Relaxed structures: AgIn2 with Sn on 2 of 16 In sites

The cell and atoms relaxed within their starting symmetry. The learned potential PET-MAD chose the sites of any additives.

The crystal (Ag8In14Sn2), relaxed in r2SCAN:
{"group": "Immm", "cell": {"a": 9.729, "b": 9.796, "c": 11.339}, "sites": [["Ag", "16o", 0.2485, 0.252, 0.1253], ["In", "4e", 0.157, 0.5, 0.5], ["In", "4f", 0.1544, 0.5, 0], ["In", "4g", 0, 0.1545, 0], ["In", "8l", 0, 0.3456, 0.2512], ["In", "8m", 0.1555, 0, 0.2475], ["Sn", "4h", 0, 0.1549, 0.5]]}
